Relaxed structures: Pm-3m CoAl(100) on P63/mmc K3P(10-11)

8 cells of CoAl(100) on 1 of K3P(10-11), with [001] along [1-210]; the film is strained by +0.2% and −1.5% in the plane and +0.6% along its normal. The learned potential PET-MAD placed the film on the substrate, for up to three pairs of terminations. DFT then relaxed up to 6 Å on each side of the interface, with the rest of the substrate held and the rest of the film rigid, and the same atoms of each slab alone.

The interface (40 Al, 40 Co, 36 K and 12 P atoms), relaxed in r2SCAN+rVV10:
128
Lattice="5.6418 0 0 -2.8209 11.1002 0 0 0 56" pbc="T T F"
K 2.811 4.477 7.553
K -0.004 7.735 7.904
K 0 0.219 7.971
P 2.814 1.785 9.151
P 2.813 7.678 9.54
K -0.007 2.841 10.258
K 0.001 10.049 10.427
K 2.82 4.835 11.16
K -0.001 6.949 11.737
K 2.823 9.302 12.447
K 2.819 1.795 12.568
P 0 4.018 13.263
P 0 9.927 13.994
K 0 1.055 14.715
K 2.821 4.735 14.725
K 0 6.963 15.447
K 2.821 9.132 16.197
K 2.821 0.26 16.919
K 0 3.941 16.928
P 2.821 6.169 17.65
P 0 0.977 18.381
K 2.821 3.206 19.102
K 0 6.886 19.112
K 2.821 9.114 19.834
K 2.821 0.183 20.584
K 0 2.411 21.306
K 2.821 6.091 21.316
P 0 8.319 22.037
P 2.821 3.128 22.768
K 0 5.356 23.49
K 2.821 9.036 23.499
K 2.821 0.165 24.221
K 0 2.333 24.971
K 2.821 4.562 25.693
K 0 8.242 25.703
P 2.821 10.47 26.424
P 0 5.278 27.155
K 2.821 7.552 27.941
K -0.006 11.096 27.894
K -0.007 2.327 28.674
K 2.813 4.464 29.144
K 2.8 10.432 30.067
K -0.013 6.45 30.375
P 2.795 1.583 30.676
P 2.807 7.527 31.391
K -0.029 9.399 32.447
K -0.046 1.646 32.539
K 2.774 4.473 32.675
Al 1.292 2.731 35.815
Al 4.133 2.727 35.818
Al -1.526 8.242 35.837
Al 1.308 8.242 35.844
Al -1.525 11.057 35.783
Al 1.308 11.056 35.785
Al 1.282 5.442 35.856
Al 4.146 5.436 35.857
Co -0.108 1.327 37.237
Co 2.712 1.325 37.227
Co -0.109 6.86 37.225
Co 2.714 6.857 37.216
Co -0.11 9.642 37.195
Co 2.713 9.64 37.21
Co -0.108 4.086 37.303
Co 2.712 4.087 37.263
Al 1.303 2.697 38.715
Al 4.121 2.697 38.715
Al 1.301 5.476 38.716
Al 4.123 5.476 38.716
Al -1.518 8.26 38.695
Al 1.3 8.26 38.695
Al -1.518 11.029 38.688
Al 1.3 11.029 38.688
Co -0.109 1.309 40.14
Co 2.712 1.309 40.139
Co 2.712 4.09 40.145
Co -0.109 6.871 40.133
Co 2.712 6.869 40.127
Co -0.109 9.642 40.133
Co 2.712 9.641 40.131
Co -0.109 4.09 40.154
Al 1.302 2.703 41.551
Al 4.123 2.703 41.551
Al 1.302 5.478 41.551
Al 4.123 5.478 41.551
Al -1.519 8.252 41.551
Al 1.302 8.252 41.551
Al -1.519 11.028 41.551
Al 1.302 11.028 41.551
Co -0.109 1.315 42.968
Co 2.712 1.315 42.968
Co -0.109 4.09 42.968
Co 2.712 4.09 42.968
Co -0.109 6.865 42.968
Co 2.712 6.865 42.968
Co -0.109 9.64 42.968
Co 2.712 9.64 42.968
Al 1.301 2.703 44.371
Al 4.122 2.703 44.371
Al 1.301 5.478 44.371
Al 4.122 5.478 44.371
Al -1.52 8.253 44.371
Al 1.301 8.253 44.371
Al -1.52 11.028 44.371
Al 1.301 11.028 44.371
Co -0.109 1.315 45.761
Co 2.712 1.315 45.761
Co -0.109 4.09 45.761
Co 2.712 4.09 45.761
Co -0.109 6.866 45.761
Co 2.712 6.866 45.761
Co -0.109 9.64 45.761
Co 2.712 9.64 45.761
Al 1.301 2.703 47.212
Al 4.122 2.703 47.212
Al 1.301 5.478 47.212
Al 4.122 5.478 47.212
Al -1.52 8.254 47.212
Al 1.301 8.254 47.212
Al -1.52 11.029 47.212
Al 1.301 11.029 47.212
Co -0.11 1.315 48.487
Co 2.711 1.315 48.487
Co -0.11 4.09 48.487
Co 2.711 4.09 48.487
Co -0.11 6.865 48.487
Co 2.711 6.865 48.487
Co -0.11 9.64 48.487
Co 2.711 9.64 48.487

The slab of P63/mmc K3P(10-11) alone (36 K and 12 P atoms), relaxed in r2SCAN+rVV10:
48
Lattice="5.6418 0 0 -2.8209 11.1002 0 0 0 38.4" pbc="T T F"
K 2.811 4.477 6.558
K -0.004 7.735 6.909
K 0 0.219 6.976
P 2.814 1.785 8.156
P 2.813 7.678 8.545
K -0.007 2.841 9.263
K 0.001 10.049 9.432
K 2.82 4.835 10.165
K -0.001 6.949 10.742
K 2.823 9.302 11.452
K 2.819 1.795 11.573
P 0 4.018 12.268
P 0 9.927 12.999
K 0 1.055 13.72
K 2.821 4.735 13.73
K 0 6.963 14.451
K 2.821 9.132 15.202
K 2.821 0.26 15.924
K 0 3.941 15.933
P 2.821 6.169 16.655
P 0 0.977 17.386
K 2.821 3.206 18.107
K 0 6.886 18.117
K 2.821 9.114 18.839
K 2.821 0.183 19.589
K 0 2.411 20.311
K 2.821 6.091 20.32
P 0 8.319 21.042
P 2.821 3.128 21.773
K 0 5.356 22.494
K 2.821 9.036 22.504
K 2.821 0.165 23.226
K 0 2.333 23.976
K 2.821 4.562 24.698
K 0 8.242 24.708
P 2.821 10.47 25.429
P 0 5.278 26.16
K 2.821 0.078 26.939
K 2.833 7.51 26.865
K 0.007 2.388 27.743
K 2.826 4.501 28.249
K 2.804 10.363 28.985
K 0.009 6.524 29.145
P 2.843 1.625 29.904
P 2.83 7.505 30.287
K 0.008 9.11 31.412
K 0.026 1.57 31.553
K 2.851 4.789 31.834

The strained slab of Pm-3m CoAl(100) alone (40 Al and 40 Co atoms), relaxed in r2SCAN+rVV10:
80
Lattice="5.6418 0 0 -2.8209 11.1002 0 0 0 25.6" pbc="T T F"
Al 1.298 2.7 6.425
Al 4.119 2.7 6.425
Al 1.298 5.475 6.425
Al 4.119 5.475 6.425
Al -1.523 8.25 6.425
Al 1.298 8.25 6.425
Al -1.523 11.025 6.425
Al 1.298 11.025 6.425
Co -0.113 1.312 7.789
Co 2.708 1.312 7.789
Co -0.113 4.087 7.789
Co 2.708 4.087 7.789
Co -0.113 6.862 7.789
Co 2.708 6.862 7.789
Co -0.113 9.637 7.789
Co 2.708 9.637 7.789
Al 1.298 2.7 9.283
Al 4.119 2.7 9.283
Al 1.298 5.474 9.283
Al 4.118 5.474 9.283
Al -1.523 8.25 9.283
Al 1.298 8.25 9.283
Al -1.523 11.025 9.283
Al 1.298 11.025 9.283
Co -0.113 1.312 10.716
Co 2.708 1.312 10.716
Co -0.113 4.087 10.716
Co 2.708 4.087 10.716
Co -0.113 6.862 10.716
Co 2.708 6.862 10.716
Co -0.113 9.637 10.716
Co 2.708 9.637 10.716
Al 1.298 2.7 12.131
Al 4.119 2.7 12.131
Al 1.298 5.474 12.131
Al 4.118 5.474 12.131
Al -1.523 8.249 12.131
Al 1.298 8.249 12.131
Al -1.523 11.025 12.131
Al 1.298 11.025 12.131
Co -0.113 1.312 13.547
Co 2.708 1.312 13.547
Co -0.113 4.087 13.547
Co 2.708 4.087 13.547
Co -0.113 6.862 13.547
Co 2.708 6.862 13.547
Co -0.113 9.637 13.547
Co 2.708 9.637 13.547
Al 1.297 2.7 14.951
Al 4.118 2.7 14.951
Al 1.297 5.475 14.951
Al 4.118 5.475 14.951
Al -1.524 8.25 14.951
Al 1.297 8.25 14.951
Al -1.524 11.025 14.951
Al 1.297 11.025 14.951
Co -0.113 1.312 16.341
Co 2.708 1.312 16.341
Co -0.113 4.087 16.341
Co 2.708 4.087 16.341
Co -0.113 6.863 16.341
Co 2.708 6.863 16.341
Co -0.113 9.637 16.341
Co 2.708 9.637 16.341
Al 1.297 2.7 17.792
Al 4.118 2.7 17.792
Al 1.297 5.475 17.792
Al 4.118 5.475 17.792
Al -1.524 8.251 17.792
Al 1.297 8.251 17.792
Al -1.524 11.026 17.792
Al 1.297 11.026 17.792
Co -0.114 1.312 19.067
Co 2.707 1.312 19.067
Co -0.114 4.087 19.067
Co 2.707 4.087 19.067
Co -0.114 6.862 19.067
Co 2.707 6.862 19.067
Co -0.114 9.637 19.067
Co 2.707 9.637 19.067
